Relaxed structures from a DFT study of one Ne atom in porous organosilicate glass (SiCOH) with two methyl groups to three Si (modelled as Si27C18O45H54)

They can include metastable forms, forms that only their symmetry keeps from distorting, and reference structures, such as a clean host or a free molecule. Many lattices were held, and may come from another functional. Learned potentials proposed many of the starting structures, and made any amorphous part.

A cell of the film with one added Ne (18 C, 54 H, 1 Ne, 45 O and 27 Si atoms), relaxed in r2SCAN+rVV10:
145
Lattice="13.2797 -0.2623 0.3669 -0.2554 13.3476 0.0317 0.3638 0.0324 12.6453" pbc="T T T"
Si 6.656 3.293 0.298
O 10.131 1.57 0.417
O 3.369 0.476 0.534
O 8.247 3.402 0.542
O 4.188 6.515 0.614
Si 3.705 8.052 0.714
O 5.017 9 0.652
O 6.701 10.994 0.723
Si 11.994 4.664 0.982
Si 12.077 12.34 1.027
Si 7.432 12.377 1.086
O 11.657 8.342 1.154
Si 9.532 2.775 1.3
H 1.35 2.516 1.407
O 10.654 3.904 1.497
O 6.586 0.103 1.556
O 5.954 2.651 1.607
H 12.516 1.315 1.714
H 0.636 5.967 1.723
O 12.005 10.896 1.748
H 2.895 3.278 1.789
Si 3.041 0.867 2.075
C 2.195 2.494 2.1
O 2.913 8.236 2.097
O 0.541 9.346 2.058
C 12.358 0.357 2.22
Si 12.248 9.385 2.236
O 8.518 12.119 2.254
C 12.994 5.214 2.423
Si 5.965 1.285 2.472
H 11.394 0.412 2.736
O 9.108 2.209 2.747
H -0.005 4.63 2.691
O 1.927 13.04 2.823
O 4.457 0.932 2.898
H 13.149 0.208 2.957
H 12.426 5.927 3.029
Si 1.848 9.083 2.983
H 1.832 2.742 3.103
O 2.535 10.513 3.354
O 11.481 9.147 3.641
O 6.834 1.464 3.823
Si 8.568 11.999 3.882
Si 2.047 11.921 4.001
Si 8.436 1.636 4.107
H 6.897 10.219 4.15
H 6.14 11.811 4.156
H 1.016 7.157 4.26
O 9.858 11.125 4.282
O 9.043 0.161 4.437
C 1.421 8.144 4.506
C 7.008 11.246 4.511
O 0.543 11.709 4.578
H 11.677 -0.001 4.867
H 8.829 8.204 4.871
Si 10.661 9.835 4.862
H 4.234 12.446 4.994
H 2.305 8.001 5.135
H 0.669 8.685 5.09
H 8.3 3.763 5.295
C 3.199 12.434 5.341
C 8.728 2.779 5.509
C 9.531 8.596 5.612
H 6.974 11.233 5.605
H 3.22 0.093 5.669
H 9.8 2.906 5.689
C 12.096 -0.088 5.87
H 12.779 0.755 6.031
H 10.103 7.752 6.011
O 11.694 10.386 5.994
Si 12.713 11.651 6.112
H 3.122 11.743 6.187
H 8.271 2.398 6.426
H 8.956 9.031 6.435
H 11.275 0.003 6.585
Ne 11.707 5.708 7.214
O 0.168 11.843 7.2
H 1.844 1.313 7.385
H 10.254 1.896 7.919
H 11.745 2.846 7.862
H 3.022 3.856 8.037
H 2.943 0.145 8.146
C 1.986 0.663 8.255
H 6.233 0.789 8.292
C 10.992 2.421 8.533
H 4.468 4.754 8.506
Si 0.33 12.831 8.482
H 7.052 2.327 8.618
H 0.355 4.691 8.635
C 3.45 4.498 8.814
H 2.867 5.423 8.843
H 1.183 8.982 8.912
O 12.465 0.033 8.979
C 6.793 1.352 9.045
H 10.477 3.245 9.037
H 2.056 1.292 9.148
H 2.4 7.716 9.159
H 2.872 9.421 9.173
H 7.726 0.82 9.258
C 2.087 8.717 9.471
Si 11.723 1.249 9.748
O 0.558 11.899 9.793
H 6.239 5.951 9.903
C 13.331 4.674 10.024
H 12.266 4.927 10.012
H 0.593 5.835 9.972
H 11.464 7.623 10.137
H 4.981 7.172 10.175
H 5.35 9.782 10.242
O 4.412 2.322 10.325
Si 3.449 3.622 10.44
H 6.393 11.214 10.359
O 10.506 0.621 10.633
Si 5.827 1.567 10.592
O 12.806 1.96 10.734
C 5.782 6.603 10.655
H 7.065 9.606 10.654
O 1.95 3.136 10.832
Si 0.371 3.537 10.82
C 6.18 10.233 10.795
H 11.584 9.237 10.859
H 6.549 7.309 10.986
C 11.305 8.196 11.056
O 2.768 12.453 11.089
O 5.461 0.111 11.221
Si 1.272 11.846 11.239
H 10.237 8.176 11.291
Si 1.783 8.806 11.287
O 6.729 2.416 11.642
O 4.01 4.575 11.631
O 0.609 7.778 11.736
O 1.315 10.303 11.712
Si 5.173 5.615 12.088
O 3.145 8.426 12.074
Si 3.984 12.813 12.097
Si 10.313 0.254 12.192
Si 12.29 7.513 12.45
O 0.485 12.697 12.356
O 8.566 12.999 12.433
Si 5.774 10.433 12.58
O 13.214 3.667 12.7
O 6.427 4.802 12.723
O 11.881 5.964 12.722
O 11.15 12.512 12.684
O 4.513 11.449 12.782

A cell of the film with one added Ne (18 C, 54 H, 1 Ne, 45 O and 27 Si atoms), relaxed in r2SCAN+rVV10:
145
Lattice="13.2797 -0.2623 0.3669 -0.2554 13.3476 0.0317 0.3638 0.0324 12.6453" pbc="T T T"
Si 6.665 3.289 0.287
O 10.145 1.569 0.407
O 3.383 0.469 0.525
O 8.256 3.397 0.532
O 4.198 6.514 0.6
O 5.034 8.996 0.637
Si 3.719 8.052 0.7
O 6.715 10.989 0.712
Si 12.001 4.666 0.97
Si 12.091 12.34 1.024
Si 7.446 12.371 1.079
O 11.668 8.344 1.151
Si 9.543 2.773 1.29
H 1.367 2.514 1.393
O 6.599 0.097 1.549
O 10.661 3.905 1.486
O 5.964 2.644 1.596
H 12.529 1.316 1.706
H 0.644 5.968 1.708
O 12.02 10.897 1.747
H 2.912 3.275 1.775
O 0.555 9.345 2.049
Si 3.055 0.863 2.065
C 2.212 2.492 2.087
O 2.929 8.239 2.084
C 12.371 0.36 2.214
Si 12.262 9.385 2.232
O 8.53 12.109 2.248
C 13.004 5.212 2.41
Si 5.978 1.28 2.463
H 11.407 0.416 2.73
O 9.121 2.205 2.737
H 0.009 4.626 2.673
O 1.938 13.041 2.816
O 4.47 0.927 2.889
H 13.163 0.213 2.952
H 12.437 5.922 3.021
Si 1.864 9.084 2.972
H 1.847 2.742 3.088
O 2.549 10.514 3.343
O 11.498 9.146 3.637
O 6.847 1.461 3.813
Si 8.579 11.993 3.877
Si 2.06 11.92 3.993
Si 8.45 1.631 4.097
H 6.906 10.215 4.148
H 1.044 7.152 4.246
H 6.151 11.808 4.151
O 9.867 11.116 4.28
O 9.056 0.156 4.426
C 1.438 8.142 4.494
C 7.019 11.243 4.507
O 0.557 11.706 4.57
H 11.691 -0.005 4.857
H 8.851 8.189 4.874
Si 10.675 9.83 4.859
H 4.246 12.447 4.986
H 2.32 8.007 5.128
H 0.678 8.677 5.073
H 8.322 3.758 5.29
C 3.211 12.433 5.333
C 8.743 2.77 5.501
C 9.555 8.583 5.612
H 6.984 11.232 5.601
H 3.23 0.09 5.664
H 9.815 2.889 5.685
C 12.109 -0.091 5.861
H 12.791 0.753 6.022
H 10.134 7.742 6.005
O 11.708 10.384 5.99
Si 12.727 11.649 6.105
H 3.135 11.74 6.178
H 8.28 2.388 6.416
H 8.983 9.012 6.44
H 11.288 0.001 6.575
O 0.183 11.843 7.193
H 1.861 1.312 7.378
H 10.249 1.891 7.917
H 11.727 2.86 7.862
H 3.035 3.856 8.023
H 2.957 0.142 8.142
C 2 0.662 8.249
H 6.236 0.791 8.278
C 10.984 2.419 8.533
H 4.48 4.754 8.494
Ne 9.986 5.962 8.501
Si 0.342 12.833 8.474
H 7.055 2.329 8.604
H 0.358 4.699 8.62
C 3.461 4.498 8.801
H 2.877 5.423 8.829
H 1.184 8.977 8.907
O 12.477 0.036 8.964
C 6.797 1.354 9.03
H 10.461 3.23 9.049
H 2.069 1.291 9.142
H 7.731 0.822 9.242
H 2.403 7.712 9.151
H 2.874 9.417 9.161
C 2.09 8.714 9.463
Si 11.731 1.246 9.738
O 0.564 11.903 9.788
H 6.263 5.946 9.895
C 13.332 4.678 10.01
H 12.265 4.925 9.998
H 0.589 5.84 9.961
H 11.529 7.667 10.119
H 4.999 7.163 10.157
H 5.37 9.779 10.227
O 4.417 2.32 10.315
H 6.412 11.211 10.344
Si 3.458 3.623 10.427
O 10.521 0.61 10.625
Si 5.833 1.567 10.579
C 5.8 6.598 10.644
H 7.084 9.604 10.642
O 12.815 1.961 10.72
O 1.956 3.141 10.816
Si 0.377 3.54 10.805
C 6.199 10.23 10.781
H 11.579 9.263 10.888
H 6.562 7.307 10.978
C 11.328 8.208 11.049
O 2.779 12.449 11.08
O 5.471 0.109 11.208
Si 1.282 11.846 11.232
H 10.255 8.148 11.255
Si 1.793 8.805 11.279
O 6.737 2.415 11.63
O 4.02 4.574 11.618
O 0.623 7.776 11.737
O 1.323 10.303 11.703
Si 5.185 5.612 12.075
O 3.159 8.43 12.061
Si 3.997 12.808 12.085
Si 10.327 0.25 12.186
Si 12.302 7.516 12.446
O 0.499 12.696 12.352
O 8.581 12.995 12.428
Si 5.79 10.429 12.566
O 13.22 3.671 12.685
O 6.436 4.798 12.715
O 11.888 5.968 12.714
O 11.164 12.508 12.681
O 4.528 11.443 12.767

A cell of the film with one added Ne (18 C, 54 H, 1 Ne, 45 O and 27 Si atoms), relaxed in r2SCAN+rVV10:
145
Lattice="12.8993 0.5674 -0.1927 0.5635 13.8189 0.6323 -0.2116 0.6282 13.1266" pbc="T T T"
H 8.18 2.722 0.011
Si 7.617 0.357 0.209
O 0.848 2.917 0.457
Ne 3.091 9.816 0.536
H 3.861 0.448 0.617
O 10.168 6.678 0.574
C 7.643 2.112 0.744
O 1.106 12.31 0.806
H 6.637 2.524 0.869
O 7 10.713 1.024
O 9.647 13.495 1.056
O 1.97 6.088 1.237
O 0.82 0.623 1.729
H 8.17 2.209 1.699
O 11.017 11.338 1.665
O 7.093 13.301 1.682
Si 0.524 2.198 1.86
H 4.322 11.89 1.902
O 12.413 6.661 1.968
O 11.873 3.054 2.068
Si 10.787 6.621 2.079
Si 10.662 12.858 2.136
Si 6.746 11.793 2.209
O 12.023 13.716 2.182
H 0.93 8.835 2.287
Si 0.739 12.95 2.254
Si 1.061 6.419 2.545
O 10.384 5.172 2.727
C 4.995 11.722 2.749
H 10.496 8.957 2.788
O 1.472 2.819 3.025
H 9.033 8.009 3.086
C 10.127 7.981 3.119
C 1.262 8.161 3.083
H 4.762 10.742 3.177
Si 11.195 3.898 3.286
H 2.306 8.39 3.317
O 7.766 11.425 3.428
H 2.399 11.553 3.4
H 4.793 12.483 3.51
H 0.759 10.938 3.626
C 1.363 11.85 3.583
O 9.998 12.843 3.608
H 7.271 2.824 3.683
O 1.522 5.395 3.73
H 0.663 8.366 3.976
H 5.66 2.209 4.091
O 10.18 2.952 4.101
Si 1.131 3.902 4.199
H 10.428 7.837 4.162
O 12.417 4.381 4.263
C 6.646 2.456 4.5
Si 8.723 12.25 4.454
H 12.603 1.171 4.627
H 1.31 12.336 4.56
H 11.896 13.806 4.878
O 7.853 13.496 5.031
H 2.396 0.542 5.098
H 6.513 3.279 5.211
Si 7.406 1.002 5.333
Si 10.397 1.941 5.374
H 9.896 10.312 5.384
O 1.935 3.545 5.538
C 12.256 14.508 5.634
O 8.978 1.234 5.669
H 3.91 1.082 5.847
C 9.345 11.164 5.795
C 2.851 0.879 6.036
H 8.523 10.78 6.407
H 10.021 11.723 6.451
H 12.535 13.95 6.534
O 6.66 0.71 6.747
Si 2.003 2.377 6.683
O 10.784 2.837 6.669
H 12.302 5.524 6.803
O 0.484 2.009 7.121
H 3.358 13.876 7.391
Si 12.052 3.229 7.602
C 12.197 5.054 7.786
H 8.018 3.33 7.903
O 2.769 3.022 7.958
Si 6.597 1.341 8.243
H 11.308 5.476 8.266
O 5.193 2.137 8.396
H 11.914 12.401 8.473
H 8.959 1.991 8.559
C 7.988 2.491 8.606
H 0.168 4.751 8.588
O 11.802 2.492 9.034
Si 3.83 2.635 9.121
H 10.286 12.379 9.184
C 11.317 12.715 9.335
H 11.323 13.81 9.368
H 4.474 4.955 9.544
H 7.862 2.897 9.616
O 7.181 13.902 9.908
O 3.218 1.401 9.993
C 4.146 4.115 10.165
H 9.489 5.857 10.235
Si 12.035 2.657 10.625
H 3.239 4.421 10.697
O 12.25 10.398 10.748
H 4.929 3.923 10.907
H 8.442 7.095 10.945
Si 12.014 12.015 10.879
O -0.034 3.483 11.044
H 3.59 7.341 11.116
H 9.776 3.447 11.186
C 9.117 6.267 11.179
H 7.35 9.139 11.154
O 0.066 0.893 11.372
H 9.913 1.687 11.351
O 0.545 12.123 11.448
C 10.43 2.638 11.524
O 11.292 8.06 11.52
Si 6.936 13.535 11.452
H 8.532 5.491 11.682
O 7.61 12.102 11.746
O 5.36 13.441 11.796
Si 12.273 9.28 11.922
H 5.801 9.542 11.901
O 1.201 5.587 12.023
Si 4.014 14.336 11.973
C 6.864 9.379 12.104
O 10.987 12.239 12.143
O 2.805 13.262 12.131
Si 10.502 6.829 12.244
C 3.536 7.204 12.2
Si 0.116 4.435 12.339
O 0.874 8.189 12.36
Si 1.212 13.261 12.376
O 7.61 14.694 12.381
O 11.571 5.628 12.505
H 4.176 6.358 12.468
H 10.574 2.743 12.606
H 4.429 2.29 12.725
H 3.94 8.1 12.679
C 3.558 1.63 12.805
Si 1.814 6.916 12.751
H 6.964 8.517 12.771
Si 7.612 10.886 12.829
H 2.666 2.263 12.867
O 9.165 10.61 13.225
O 11.722 9.994 13.291
Si 10.649 11.217 13.364

A cell of the film with one added Ne (18 C, 54 H, 1 Ne, 45 O and 27 Si atoms), relaxed in r2SCAN+rVV10:
145
Lattice="12.8993 0.5674 -0.1927 0.5635 13.8189 0.6323 -0.2116 0.6282 13.1266" pbc="T T T"
H 8.153 2.726 -0.004
Si 7.613 0.358 0.206
O 0.857 2.92 0.47
H 3.857 0.405 0.614
O 10.176 6.675 0.584
C 7.626 2.116 0.737
O 1.107 12.302 0.801
H 6.617 2.52 0.866
O 7.017 10.706 1.014
O 9.649 13.511 1.052
Ne 3.866 3.808 1.224
O 1.974 6.154 1.254
O 0.825 0.616 1.723
H 8.159 2.222 1.687
O 11.004 11.343 1.672
O 7.095 13.294 1.679
Si 0.532 2.189 1.866
H 4.328 11.818 1.869
O 12.418 6.649 1.983
O 11.882 3.043 2.08
Si 10.792 6.611 2.09
Si 10.657 12.867 2.135
Si 6.752 11.783 2.2
Si 0.741 12.944 2.249
O 12.025 13.713 2.18
H 0.912 8.845 2.367
Si 1.059 6.426 2.569
O 10.389 5.159 2.733
C 4.997 11.697 2.728
H 10.506 8.944 2.804
O 1.482 2.8 3.036
H 9.036 8.003 3.087
C 10.129 7.97 3.13
C 1.227 8.155 3.157
H 4.784 10.727 3.188
Si 11.206 3.891 3.297
H 2.26 8.388 3.43
O 7.765 11.419 3.425
H 2.409 11.569 3.411
H 4.771 12.478 3.46
H 0.777 10.922 3.607
C 1.365 11.845 3.579
O 9.985 12.861 3.603
H 7.273 2.818 3.677
O 1.542 5.38 3.725
H 0.598 8.333 4.036
H 5.662 2.197 4.074
O 10.195 2.949 4.12
Si 1.147 3.892 4.203
H 10.42 7.822 4.176
O 12.431 4.379 4.268
Si 8.719 12.249 4.45
C 6.643 2.448 4.49
H 12.605 1.151 4.633
H 1.288 12.323 4.56
H 11.897 13.794 4.865
O 7.838 13.484 5.037
H 2.4 0.53 5.117
H 6.503 3.271 5.199
Si 7.4 0.996 5.33
Si 10.399 1.919 5.38
H 9.916 10.32 5.369
O 1.952 3.541 5.543
C 12.255 14.486 5.63
O 8.975 1.218 5.658
C 9.357 11.164 5.785
H 3.917 1.072 5.858
C 2.858 0.872 6.051
H 8.541 10.768 6.397
H 10.027 11.729 6.441
H 12.528 13.917 6.525
O 6.655 0.719 6.748
Si 2.011 2.374 6.69
O 10.783 2.792 6.691
H 12.239 5.507 6.774
O 0.487 2.01 7.114
H 3.366 13.875 7.412
Si 12.054 3.217 7.605
C 12.161 5.046 7.764
H 8.013 3.341 7.915
O 2.769 3.019 7.97
Si 6.6 1.346 8.246
H 11.269 5.45 8.254
O 5.198 2.143 8.408
H 0.133 4.772 8.55
H 11.877 12.413 8.472
H 8.964 2.001 8.554
C 7.99 2.496 8.61
O 11.836 2.495 9.048
Si 3.83 2.627 9.133
H 10.253 12.386 9.194
C 11.284 12.726 9.338
H 11.285 13.822 9.367
H 7.867 2.893 9.624
H 4.47 4.945 9.586
O 7.19 13.901 9.904
O 3.223 1.381 9.993
C 4.136 4.098 10.195
H 9.506 5.852 10.245
Si 12.068 2.673 10.638
H 3.225 4.4 10.722
O 12.24 10.417 10.748
H 4.912 3.897 10.941
Si 11.996 12.034 10.877
H 8.452 7.084 10.952
O -0.006 3.504 11.052
H 3.587 7.408 11.131
H 7.38 9.137 11.138
H 9.806 3.456 11.188
C 9.132 6.262 11.189
O 0.106 0.917 11.394
H 9.948 1.699 11.367
O 0.524 12.156 11.43
Si 6.944 13.527 11.446
C 10.462 2.653 11.535
O 11.288 8.077 11.528
H 8.553 5.484 11.695
O 7.632 12.101 11.741
O 5.368 13.416 11.785
Si 12.274 9.297 11.921
H 5.824 9.538 11.873
Si 4.02 14.308 11.967
O 1.235 5.597 12.06
C 6.884 9.376 12.084
O 2.809 13.234 12.121
C 3.543 7.257 12.213
O 10.982 12.253 12.153
Si 10.514 6.837 12.252
O 0.875 8.203 12.341
Si 0.139 4.449 12.354
Si 1.217 13.264 12.373
O 7.603 14.693 12.379
O 11.595 5.647 12.511
H 4.198 6.419 12.467
H 10.601 2.766 12.617
H 4.43 2.253 12.735
H 3.935 8.155 12.698
C 3.56 1.592 12.805
Si 1.825 6.949 12.765
H 6.979 8.513 12.751
Si 7.628 10.88 12.818
H 2.668 2.225 12.866
O 9.178 10.598 13.22
O 11.739 10.01 13.296
Si 10.653 11.223 13.37

A cell of the film with one added Ne (18 C, 54 H, 1 Ne, 45 O and 27 Si atoms), relaxed in r2SCAN+rVV10:
145
Lattice="12.8993 0.5674 -0.1927 0.5635 13.8189 0.6323 -0.2116 0.6282 13.1266" pbc="T T T"
H 8.126 2.719 0.054
O 0.86 2.908 0.442
H 3.819 0.381 0.577
O 10.184 6.689 0.597
C 7.567 2.093 0.756
O 1.087 12.303 0.765
Si 8.132 14.165 0.827
H 6.556 2.497 0.858
O 7.058 10.674 1.033
O 9.604 13.499 1.049
O 1.974 6.095 1.232
O 7.039 13.272 1.641
O 0.803 0.606 1.701
H 8.062 2.17 1.73
O 10.969 11.336 1.656
Si 0.527 2.184 1.84
H 4.31 11.756 1.804
O 12.427 6.668 1.99
O 11.88 3.054 2.052
Si 10.802 6.623 2.101
Si 10.628 12.861 2.12
O 11.998 13.706 2.144
Si 6.727 11.764 2.189
Si 0.715 12.937 2.216
H 0.995 8.828 2.325
Si 1.081 6.408 2.555
O 10.401 5.17 2.742
C 4.964 11.621 2.673
H 10.5 8.954 2.816
Ne 4.218 1.174 2.953
O 1.482 2.788 3.008
H 9.045 7.997 3.123
C 10.139 7.976 3.149
C 1.301 8.139 3.12
H 4.765 10.629 3.092
Si 11.211 3.888 3.282
H 2.358 11.502 3.34
H 2.343 8.347 3.378
O 7.718 11.465 3.449
H 4.7 12.368 3.428
C 1.334 11.825 3.539
H 0.708 10.929 3.595
O 9.973 12.856 3.596
H 7.286 2.899 3.695
O 1.549 5.363 3.717
H 0.687 8.344 4.003
O 10.2 2.935 4.095
Si 1.153 3.871 4.184
H 10.449 7.833 4.19
O 12.439 4.357 4.258
H 5.707 2.551 4.425
Si 8.672 12.328 4.446
H 1.309 12.314 4.516
H 12.652 1.189 4.59
C 6.781 2.621 4.623
O 7.81 13.62 4.945
H 11.96 13.806 4.852
H 2.366 0.479 5.162
Si 7.445 1.058 5.329
H 6.933 3.441 5.334
Si 10.436 1.916 5.359
O 1.962 3.51 5.518
H 9.788 10.419 5.5
O 9.037 1.166 5.646
C 12.318 14.511 5.607
H 3.897 1.02 5.873
C 9.251 11.305 5.854
C 2.837 0.841 6.082
H 8.412 10.975 6.474
H 9.93 11.887 6.487
H 12.616 13.953 6.5
O 6.7 0.721 6.735
Si 2.014 2.369 6.69
O 10.793 2.812 6.661
H 12.224 5.531 6.786
O 0.493 2.034 7.141
H 3.341 13.865 7.465
Si 12.044 3.234 7.603
C 12.149 5.063 7.772
O 2.797 3.035 7.945
H 8.034 3.336 7.943
Si 6.62 1.335 8.238
H 11.258 5.463 8.269
O 5.214 2.128 8.386
H 11.849 12.382 8.45
H 8.981 1.988 8.573
C 8.006 2.482 8.627
H 0.122 4.786 8.558
O 11.786 2.503 9.036
Si 3.849 2.626 9.109
H 10.234 12.355 9.187
C 11.265 12.698 9.319
H 11.263 13.793 9.343
H 7.876 2.865 9.646
H 4.516 4.934 9.574
O 7.195 13.883 9.889
O 3.223 1.384 9.959
C 4.167 4.09 10.177
H 9.497 5.853 10.265
Si 12.035 2.67 10.624
H 3.255 4.4 10.698
O 12.248 10.404 10.744
H 4.935 3.876 10.929
Si 11.993 12.02 10.858
O -0.046 3.505 11.034
H 8.446 7.087 10.974
H 3.6 7.362 11.12
H 7.338 9.138 11.118
H 9.774 3.434 11.211
C 9.127 6.266 11.209
O 0.09 0.918 11.359
H 9.932 1.676 11.378
O 0.518 12.156 11.393
Si 6.933 13.521 11.432
C 10.442 2.633 11.543
O 11.294 8.072 11.534
H 8.551 5.488 11.719
O 7.62 12.1 11.748
O 5.353 13.411 11.754
Si 12.284 9.291 11.922
H 5.799 9.556 11.877
Si 4.009 14.31 11.934
O 1.217 5.589 12.021
C 6.86 9.377 12.072
O 10.988 12.247 12.14
O 2.795 13.24 12.087
C 3.545 7.219 12.203
Si 0.125 4.444 12.336
Si 10.514 6.84 12.266
O 0.884 8.194 12.348
Si 1.203 13.267 12.339
O 7.58 14.696 12.361
O 11.59 5.646 12.525
H 4.19 6.377 12.468
H 10.596 2.741 12.623
H 4.421 2.237 12.731
Si 1.823 6.923 12.747
H 3.941 8.116 12.687
H 6.951 8.508 12.732
C 3.542 1.586 12.778
H 2.655 2.225 12.835
Si 7.632 10.866 12.809
O 9.189 10.568 13.172
O 11.752 10.013 13.294
Si 10.652 11.214 13.352

A cell of the film with one added Ne (18 C, 54 H, 1 Ne, 45 O and 27 Si atoms), relaxed in r2SCAN+rVV10:
145
Lattice="12.8993 0.5674 -0.1927 0.5635 13.8189 0.6323 -0.2116 0.6282 13.1266" pbc="T T T"
H 8.177 2.718 0.029
Si 7.61 0.353 0.202
O 0.85 2.912 0.453
H 3.883 0.445 0.617
O 10.183 6.693 0.579
C 7.626 2.105 0.75
O 1.095 12.31 0.802
H 6.62 2.519 0.863
O 7.03 10.691 1.018
O 9.645 13.502 1.045
O 1.98 6.091 1.252
O 0.812 0.622 1.727
H 8.139 2.192 1.713
O 11.003 11.339 1.658
O 7.09 13.284 1.666
H 4.325 11.816 1.836
Si 0.522 2.198 1.857
O 12.423 6.667 1.979
O 11.873 3.059 2.067
Si 10.798 6.63 2.085
Si 10.652 12.859 2.129
Si 6.746 11.775 2.193
O 12.016 13.712 2.183
H 0.975 8.836 2.305
Si 0.732 12.949 2.252
Si 1.071 6.419 2.56
O 10.391 5.181 2.732
C 4.985 11.688 2.701
H 10.516 8.965 2.792
O 1.473 2.816 3.021
H 9.045 8.029 3.084
C 10.138 7.993 3.123
C 1.276 8.156 3.109
H 4.764 10.717 3.154
Si 11.198 3.904 3.287
H 2.314 8.372 3.377
O 7.745 11.423 3.433
H 2.405 11.577 3.41
H 4.754 12.467 3.435
H 0.776 10.927 3.608
C 1.361 11.851 3.58
O 9.978 12.845 3.596
H 7.259 2.845 3.69
O 1.531 5.389 3.739
H 0.651 8.366 3.983
H 5.65 2.218 4.087
O 10.181 2.961 4.104
Si 1.137 3.895 4.2
H 10.433 7.848 4.168
O 12.422 4.377 4.265
Si 8.706 12.256 4.448
C 6.633 2.468 4.502
H 12.594 1.164 4.619
H 1.284 12.329 4.56
H 11.882 13.807 4.862
O 7.837 13.508 5.018
H 2.388 0.518 5.115
H 6.493 3.285 5.218
Si 7.395 1.009 5.326
Si 10.391 1.939 5.369
H 9.883 10.328 5.397
O 1.943 3.532 5.535
C 12.245 14.502 5.623
O 8.969 1.237 5.657
H 3.907 1.064 5.849
C 9.33 11.183 5.799
C 2.849 0.864 6.047
H 8.509 10.804 6.414
H 10.005 11.75 6.449
H 12.521 13.938 6.519
O 6.654 0.713 6.741
Si 2.003 2.367 6.683
O 10.779 2.821 6.673
H 12.266 5.514 6.785
O 0.48 2.003 7.113
H 3.36 13.869 7.41
Si 12.05 3.221 7.599
C 12.184 5.048 7.771
H 8.015 3.332 7.895
O 2.763 3.017 7.959
Si 6.594 1.343 8.238
H 11.302 5.464 8.269
O 5.191 2.138 8.395
H 11.916 12.394 8.463
H 8.957 1.996 8.555
C 7.984 2.494 8.6
H 0.164 4.754 8.555
O 11.814 2.491 9.036
Si 3.828 2.636 9.12
H 10.289 12.359 9.174
C 11.316 12.705 9.323
H 11.311 13.801 9.351
H 4.481 4.956 9.54
H 7.857 2.902 9.609
O 7.182 13.902 9.901
O 3.22 1.404 9.998
C 4.146 4.119 10.161
H 9.508 5.861 10.244
Si 12.043 2.672 10.626
H 3.238 4.432 10.688
O 12.281 10.409 10.752
H 4.924 3.925 10.907
H 8.46 7.103 10.943
Si 12.023 12.024 10.87
O -0.032 3.503 11.038
H 3.619 7.362 11.149
H 7.356 9.145 11.121
H 9.781 3.459 11.179
C 9.134 6.278 11.184
Ne 2.986 10.287 11.329
O 0.08 0.919 11.389
H 9.921 1.701 11.354
O 0.543 12.159 11.428
Si 6.938 13.534 11.445
C 10.436 2.654 11.523
O 11.306 8.076 11.521
H 8.548 5.505 11.692
O 7.619 12.106 11.741
O 5.362 13.434 11.788
Si 12.295 9.29 11.926
H 5.812 9.545 11.881
O 1.225 5.587 12.036
Si 4.021 14.337 11.975
C 6.875 9.379 12.076
O 10.998 12.245 12.137
O 2.807 13.27 12.142
Si 10.518 6.845 12.248
C 3.557 7.208 12.23
Si 0.127 4.444 12.34
O 0.89 8.188 12.37
Si 1.213 13.278 12.377
O 7.605 14.699 12.373
O 11.589 5.647 12.511
H 4.193 6.357 12.49
H 10.578 2.764 12.604
H 4.444 2.29 12.724
H 3.959 8.097 12.724
H 6.977 8.512 12.736
C 3.575 1.629 12.807
Si 1.831 6.918 12.767
Si 7.629 10.879 12.81
H 2.682 2.26 12.874
O 9.184 10.597 13.194
O 11.744 10.007 13.292
Si 10.659 11.219 13.355
